Relaxed structures: P4/nmm NdOCl(001) on I-42d CuInSe2(110)

6 cells of NdOCl(001) on 2 of CuInSe2(110), with [100] along [1-10]; the film is strained by +1.5% and −4.0% in the plane and +1.7% along its normal. The learned potential PET-MAD placed the film on the substrate, for up to three pairs of terminations. DFT then relaxed up to 6 Å on each side of the interface, with the rest of the substrate held and the rest of the film rigid, and the same atoms of each slab alone.

The interface (36 Cl, 22 Cu, 22 In, 36 Nd, 36 O and 44 Se atoms), relaxed in r2SCAN+rVV10:
196
Lattice="4.7131 6.689 0 -9.4933 6.689 0 0 0 56" pbc="T T F"
Se -6.941 7.616 6.817
Se 0.162 7.616 6.817
Se -2.388 4.078 6.984
Se -4.778 10.767 6.984
In -9.012 6.515 7.689
In -1.908 6.515 7.689
Cu -6.826 9.763 7.706
Cu 0.277 9.763 7.706
Cu -6.184 6.815 8.926
Cu 0.919 6.815 8.926
Se -5.91 4.343 9.03
Se 1.193 4.343 9.03
In -1.187 3.265 9.131
In -3.577 9.954 9.131
Se -3.761 7.378 9.262
Se 3.342 7.378 9.262
Se -7.209 7.451 11.03
Se -0.106 7.451 11.03
Cu -2.399 6.683 11.137
Cu 4.705 6.683 11.137
In -4.744 3.377 11.153
In 2.359 3.377 11.153
Se -2.302 4.273 11.288
Se -4.692 10.962 11.288
Se -1.115 0.937 13.078
Se -3.506 7.626 13.078
Cu -1.195 3.345 13.202
In -5.942 6.689 13.202
In 1.161 6.689 13.202
Cu -3.585 10.034 13.202
Se 1.099 4.08 13.325
Se -1.291 10.769 13.325
Se -2.453 4.08 15.124
Se -4.843 10.769 15.124
In 0 0 15.247
Cu -4.747 3.344 15.247
Cu 2.357 3.344 15.247
In -2.39 6.689 15.247
Se -7.057 7.626 15.371
Se 0.046 7.626 15.371
Se -5.862 4.282 17.169
Se 1.241 4.282 17.169
In -1.195 3.345 17.293
Cu -5.942 6.689 17.293
Cu 1.161 6.689 17.293
In -3.585 10.034 17.293
Se -3.648 7.424 17.417
Se 3.455 7.424 17.417
Se -7.199 7.424 19.215
Se -0.096 7.424 19.215
Cu 0 0 19.339
In -4.747 3.344 19.339
In 2.357 3.344 19.339
Cu -2.39 6.689 19.339
Se -2.31 4.282 19.462
Se -4.701 10.971 19.462
Se -1.115 0.937 21.261
Se -3.506 7.626 21.261
Cu -1.195 3.345 21.384
In -5.942 6.689 21.384
In 1.161 6.689 21.384
Cu -3.585 10.034 21.384
Se 1.099 4.08 21.508
Se -1.291 10.769 21.508
Se -2.53 4.127 23.25
Cu -7.052 9.944 23.35
Se -4.77 10.708 23.354
In -4.723 13.316 23.373
Cu -4.828 3.423 23.529
In -2.462 6.727 23.48
Se -0.035 7.69 23.511
Se -7.004 7.556 23.62
Se 1.247 4.356 25.131
In -1.105 3.321 25.267
Cu 1.015 6.743 25.434
Se 3.339 7.441 25.376
Se -5.854 4.326 25.533
In -3.577 10.045 25.619
Se -3.692 7.421 25.715
Cu -6.053 6.766 25.779
Cu -9.341 6.658 26.933
Cu -1.965 6.456 26.975
In 0.38 9.595 27.112
In -7.139 9.945 27.165
Se -2.093 4.133 27.509
Se 0.175 7.14 27.605
Se -4.894 11.115 27.612
Se -7.333 7.495 27.676
Cl 1.298 4.091 29.629
Cl 3.572 7.468 29.757
Cl -4.435 3.147 29.902
Cl -4.948 8.509 29.948
Cl -2.097 6.409 29.983
Cl -2.593 11.79 29.963
Nd -1.54 3.556 31.186
Nd 0.83 6.911 31.17
Nd -7.824 7.976 31.172
Nd -5.449 11.344 31.193
Nd -4.691 5.804 31.343
Nd -2.353 9.126 31.343
O -0.321 5.21 32.335
O 0.066 2.438 32.39
O 2.417 5.78 32.395
O 2.008 8.573 32.356
O -6.681 9.691 32.356
O -4.313 13.03 32.38
O -3.078 4.642 32.502
O -6.297 6.919 32.519
O -0.713 7.994 32.484
O -3.937 10.261 32.532
O -1.145 10.794 32.527
O -3.512 7.459 32.551
Nd 1.245 4.106 33.593
Nd 3.595 7.457 33.586
Nd -1.891 6.318 33.667
Nd -5.124 8.592 33.695
Nd 0.45 9.667 33.69
Nd -2.748 11.929 33.695
Cl -1.521 3.553 35.002
Cl -4.685 5.782 35.002
Cl 0.836 6.897 35.002
Cl -7.85 8.012 35.002
Cl -2.329 9.127 35.002
Cl -5.493 11.356 35.002
Cl 1.239 4.112 36.749
Cl -1.925 6.342 36.749
Cl 3.596 7.456 36.749
Cl -5.09 8.571 36.749
Cl 0.431 9.686 36.749
Cl -2.733 11.916 36.749
Nd -1.522 3.555 38.099
Nd -4.687 5.784 38.099
Nd 0.834 6.899 38.099
Nd -7.851 8.014 38.099
Nd -2.33 9.129 38.099
Nd -5.495 11.358 38.099
O 0.059 2.439 39.342
O -3.105 4.669 39.342
O -0.345 5.226 39.287
O 2.416 5.784 39.342
O -6.27 6.899 39.342
O -3.509 7.456 39.287
O -0.749 8.014 39.342
O 2.012 8.571 39.287
O -6.673 9.686 39.287
O -3.913 10.243 39.342
O -1.153 10.801 39.287
O -4.317 13.03 39.287
Nd 1.238 4.113 40.528
Nd -1.926 6.343 40.528
Nd 3.595 7.457 40.528
Nd -5.09 8.572 40.528
Nd 0.431 9.687 40.528
Nd -2.734 11.917 40.528
Cl -1.521 3.553 41.88
Cl -4.685 5.782 41.88
Cl 0.836 6.897 41.88
Cl -7.85 8.012 41.88
Cl -2.329 9.127 41.88
Cl -5.493 11.356 41.88
Cl 1.239 4.112 43.627
Cl -1.925 6.342 43.627
Cl 3.596 7.456 43.627
Cl -5.09 8.571 43.627
Cl 0.431 9.686 43.627
Cl -2.733 11.916 43.627
Nd -1.523 3.556 45.032
Nd -4.687 5.786 45.032
Nd 0.834 6.9 45.032
Nd -7.852 8.015 45.032
Nd -2.331 9.13 45.032
Nd -5.495 11.36 45.032
O 0.064 2.442 46.317
O -3.1 4.672 46.317
O -0.341 5.231 46.273
O 2.421 5.787 46.317
O -6.264 6.902 46.317
O -3.505 7.461 46.273
O -0.743 8.017 46.317
O 2.016 8.576 46.273
O -6.67 9.69 46.273
O -3.908 10.246 46.317
O -1.149 10.805 46.273
O -4.313 13.035 46.273
Nd 1.241 4.118 47.562
Nd -1.924 6.347 47.562
Nd 3.597 7.462 47.562
Nd -5.088 8.577 47.562
Nd 0.433 9.692 47.562
Nd -2.732 11.921 47.562
Cl -1.52 3.558 49.02
Cl -4.684 5.787 49.02
Cl 0.837 6.902 49.02
Cl -7.849 8.017 49.02
Cl -2.328 9.132 49.02
Cl -5.492 11.361 49.02

The strained slab of P4/nmm NdOCl(001) alone (36 Cl, 36 Nd and 36 O atoms), relaxed in r2SCAN+rVV10:
108
Lattice="4.7131 6.689 0 -9.4933 6.689 0 0 0 33.6" pbc="T T F"
Cl 1.228 4.115 7.282
Cl -1.937 6.345 7.282
Cl 3.584 7.46 7.282
Cl -5.101 8.575 7.282
Cl 0.42 9.69 7.282
Cl -2.745 11.919 7.282
Nd -1.533 3.558 8.714
Nd -4.697 5.788 8.714
Nd 0.824 6.903 8.714
Nd -7.862 8.018 8.714
Nd -2.341 9.133 8.714
Nd -5.505 11.362 8.714
O -0.354 5.231 9.898
O -3.519 7.46 9.898
O 2.002 8.575 9.898
O -6.683 9.69 9.898
O -1.162 10.805 9.898
O -4.327 13.034 9.898
O 0.049 2.443 9.95
O -3.115 4.673 9.95
O 2.406 5.788 9.95
O -6.279 6.903 9.95
O -0.759 8.018 9.95
O -3.923 10.247 9.95
Nd 1.228 4.116 11.135
Nd -1.937 6.345 11.135
Nd 3.584 7.46 11.135
Nd -5.101 8.575 11.135
Nd 0.42 9.69 11.135
Nd -2.744 11.919 11.135
Cl -1.533 3.557 12.487
Cl -4.697 5.787 12.487
Cl 0.824 6.902 12.487
Cl -7.862 8.017 12.487
Cl -2.341 9.132 12.487
Cl -5.505 11.361 12.487
Cl 1.227 4.117 14.234
Cl -1.937 6.346 14.234
Cl 3.584 7.461 14.234
Cl -5.102 8.576 14.234
Cl 0.419 9.691 14.234
Cl -2.745 11.921 14.234
Nd -1.534 3.56 15.584
Nd -4.699 5.789 15.584
Nd 0.822 6.904 15.584
Nd -7.863 8.019 15.584
Nd -2.342 9.134 15.584
Nd -5.507 11.363 15.584
O 0.047 2.444 16.826
O -3.117 4.674 16.826
O -0.357 5.231 16.772
O 2.404 5.789 16.826
O -6.282 6.904 16.826
O -3.521 7.461 16.772
O -0.761 8.019 16.826
O 2 8.576 16.772
O -6.685 9.691 16.772
O -3.925 10.248 16.826
O -1.164 10.806 16.772
O -4.329 13.035 16.772
Nd 1.226 4.118 18.013
Nd -1.938 6.347 18.013
Nd 3.583 7.462 18.013
Nd -5.103 8.577 18.013
Nd 0.418 9.692 18.013
Nd -2.746 11.922 18.013
Cl -1.533 3.557 19.364
Cl -4.697 5.787 19.364
Cl 0.824 6.902 19.364
Cl -7.862 8.017 19.364
Cl -2.341 9.132 19.364
Cl -5.505 11.361 19.364
Cl 1.227 4.117 21.112
Cl -1.937 6.346 21.112
Cl 3.584 7.461 21.112
Cl -5.102 8.576 21.112
Cl 0.419 9.691 21.112
Cl -2.745 11.921 21.112
Nd -1.535 3.561 22.517
Nd -4.699 5.79 22.517
Nd 0.822 6.905 22.517
Nd -7.864 8.02 22.517
Nd -2.343 9.135 22.517
Nd -5.507 11.365 22.517
O 0.052 2.447 23.802
O -3.112 4.677 23.802
O -0.353 5.236 23.758
O 2.409 5.792 23.802
O -6.277 6.907 23.802
O -3.517 7.466 23.758
O -0.756 8.021 23.802
O 2.004 8.581 23.758
O -6.682 9.695 23.758
O -3.92 10.251 23.802
O -1.161 10.81 23.758
O -4.325 13.04 23.758
Nd 1.229 4.123 25.047
Nd -1.936 6.352 25.047
Nd 3.585 7.467 25.047
Nd -5.1 8.582 25.047
Nd 0.421 9.697 25.047
Nd -2.744 11.926 25.047
Cl -1.532 3.562 26.505
Cl -4.696 5.792 26.505
Cl 0.825 6.907 26.505
Cl -7.861 8.022 26.505
Cl -2.34 9.137 26.505
Cl -5.504 11.366 26.505
